Relaxed crystal structures

RbAlSi2Te6 (P1), relaxed in r2SCAN+rVV10:
{"group": "P1", "cell": {"a": 7.142, "b": 7.042, "c": 7.196, "alpha": 98.35, "beta": 101.34, "gamma": 101.13}, "sites": [["Rb", "1a", 0, 0, 0], ["Al", "1a", 0.1857, 0.4628, 0.5964], ["Si", "1a", 0.5945, 0.1942, 0.4505], ["Si", "1a", 0.443, 0.6186, 0.1794], ["Te", "1a", 0.4241, 0.7462, 0.8692], ["Te", "1a", 0.8599, 0.4145, 0.7201], ["Te", "1a", 0.7199, 0.8794, 0.4138], ["Te", "1a", 0.557, 0.2999, 0.1264], ["Te", "1a", 0.1143, 0.5669, 0.2587], ["Te", "1a", 0.2783, 0.1221, 0.5536]]}

RbAlGe2Te6 (P1), relaxed in r2SCAN+rVV10:
{"group": "P1", "cell": {"a": 7.163, "b": 7.129, "c": 7.228, "alpha": 98.85, "beta": 101.32, "gamma": 100.61}, "sites": [["Rb", "1a", 0, 0, 0], ["Al", "1a", 0.1871, 0.4611, 0.5928], ["Ge", "1a", 0.599, 0.189, 0.4466], ["Ge", "1a", 0.4469, 0.6121, 0.174], ["Te", "1a", 0.4243, 0.7453, 0.8585], ["Te", "1a", 0.8677, 0.4171, 0.7228], ["Te", "1a", 0.7334, 0.8717, 0.4143], ["Te", "1a", 0.552, 0.2816, 0.1094], ["Te", "1a", 0.1099, 0.5627, 0.2576], ["Te", "1a", 0.2744, 0.121, 0.5535]]}

RbInSi2Te6 (P1), relaxed in r2SCAN+rVV10:
{"group": "P1", "cell": {"a": 7.227, "b": 7.057, "c": 7.344, "alpha": 96.84, "beta": 101.87, "gamma": 101.79}, "sites": [["Rb", "1a", 0, 0, 0], ["In", "1a", 0.1756, 0.4613, 0.5958], ["Si", "1a", 0.5794, 0.1832, 0.4487], ["Si", "1a", 0.4371, 0.6184, 0.1778], ["Te", "1a", 0.4328, 0.7565, 0.8782], ["Te", "1a", 0.8294, 0.399, 0.7215], ["Te", "1a", 0.7069, 0.8732, 0.4149], ["Te", "1a", 0.5542, 0.3041, 0.1346], ["Te", "1a", 0.1021, 0.5587, 0.2324], ["Te", "1a", 0.2623, 0.0953, 0.5385]]}

RbAl3Te5 (Cm), relaxed in r2SCAN+rVV10:
{"group": "Cm", "cell": {"a": 18.137, "b": 4.212, "c": 8.25, "beta": 101.79}, "sites": [["Rb", "2a", 0.005, 0, 0.003], ["Al", "2a", 0.1077, 0.5, 0.5553], ["Al", "2a", 0.288, 0, 0.4033], ["Al", "2a", 0.2729, 0, 0.8971], ["Te", "2a", 0.0222, 0, 0.5034], ["Te", "2a", 0.195, 0.5, 0.3376], ["Te", "2a", 0.1779, 0.5, 0.8682], ["Te", "2a", 0.3673, 0, 0.1763], ["Te", "2a", 0.3661, 0, 0.7009]]}

RbInAl2Te5 (Cm), relaxed in r2SCAN+rVV10:
{"group": "Cm", "cell": {"a": 18.408, "b": 4.289, "c": 8.332, "beta": 100.91}, "sites": [["Rb", "2a", 0.005, 0, 0.003], ["In", "2a", 0.112, 0.5, 0.5691], ["Al", "2a", 0.2972, 0, 0.4184], ["Al", "2a", 0.2784, 0, 0.9156], ["Te", "2a", 0.018, 0, 0.5084], ["Te", "2a", 0.209, 0.5, 0.3488], ["Te", "2a", 0.1863, 0.5, 0.8963], ["Te", "2a", 0.3739, 0, 0.1867], ["Te", "2a", 0.3695, 0, 0.7157]]}

RbAl3Te5 (Cm), relaxed in r2SCAN+rVV10:
{"group": "Cm", "cell": {"a": 15.351, "b": 4.201, "c": 9.855, "beta": 88.24}, "sites": [["Rb", "2a", 0.167, 0.5, 0.333], ["Al", "2a", 0.9154, 0.5, 0.5091], ["Al", "2a", 0.0153, 0, 0.8485], ["Al", "2a", 0.7746, 0.5, 0.8644], ["Te", "2a", -0.14, 0, -0.0321], ["Te", "2a", 0.0406, 0.5, 0.6888], ["Te", "2a", 0.1359, 0, 0.0232], ["Te", "2a", 0.7577, 0.5, 0.6062], ["Te", "2a", 0.9498, 0, 0.3553]]}

RbGaAl2Te5 (Cm), relaxed in r2SCAN+rVV10:
{"group": "Cm", "cell": {"a": 18.109, "b": 4.201, "c": 8.239, "beta": 101.91}, "sites": [["Rb", "2a", 0.005, 0, 0.003], ["Ga", "2a", 0.1067, 0.5, 0.5549], ["Al", "2a", 0.2871, 0, 0.4031], ["Al", "2a", 0.2723, 0, 0.8977], ["Te", "2a", 0.0202, 0, 0.5017], ["Te", "2a", 0.1938, 0.5, 0.3358], ["Te", "2a", 0.1771, 0.5, 0.8692], ["Te", "2a", 0.3672, 0, 0.1774], ["Te", "2a", 0.3655, 0, 0.7011]]}

RbGaSi2Te6 (P1), relaxed in r2SCAN+rVV10:
{"group": "P1", "cell": {"a": 7.133, "b": 7.037, "c": 7.179, "alpha": 98.55, "beta": 101.15, "gamma": 101.12}, "sites": [["Rb", "1a", 0, 0, 0], ["Ga", "1a", 0.1831, 0.4596, 0.5965], ["Si", "1a", 0.5924, 0.192, 0.4514], ["Si", "1a", 0.4408, 0.6156, 0.1789], ["Te", "1a", 0.4227, 0.7436, 0.8689], ["Te", "1a", 0.8568, 0.4127, 0.7218], ["Te", "1a", 0.718, 0.8768, 0.4129], ["Te", "1a", 0.5566, 0.2971, 0.1266], ["Te", "1a", 0.1117, 0.563, 0.2579], ["Te", "1a", 0.2746, 0.1177, 0.5523]]}

RbAl3Te5 (Cm), relaxed in r2SCAN:
{"group": "Cm", "cell": {"a": 18.621, "b": 4.237, "c": 8.279, "beta": 101.47}, "sites": [["Rb", "2a", 0.005, 0, 0.003], ["Al", "2a", 0.1177, 0.5, 0.5639], ["Al", "2a", 0.2933, 0, 0.4092], ["Al", "2a", 0.2799, 0, 0.9025], ["Te", "2a", 0.0343, 0, 0.5142], ["Te", "2a", 0.2032, 0.5, 0.3462], ["Te", "2a", 0.1877, 0.5, 0.8744], ["Te", "2a", 0.3709, 0, 0.182], ["Te", "2a", 0.3704, 0, 0.7043]]}
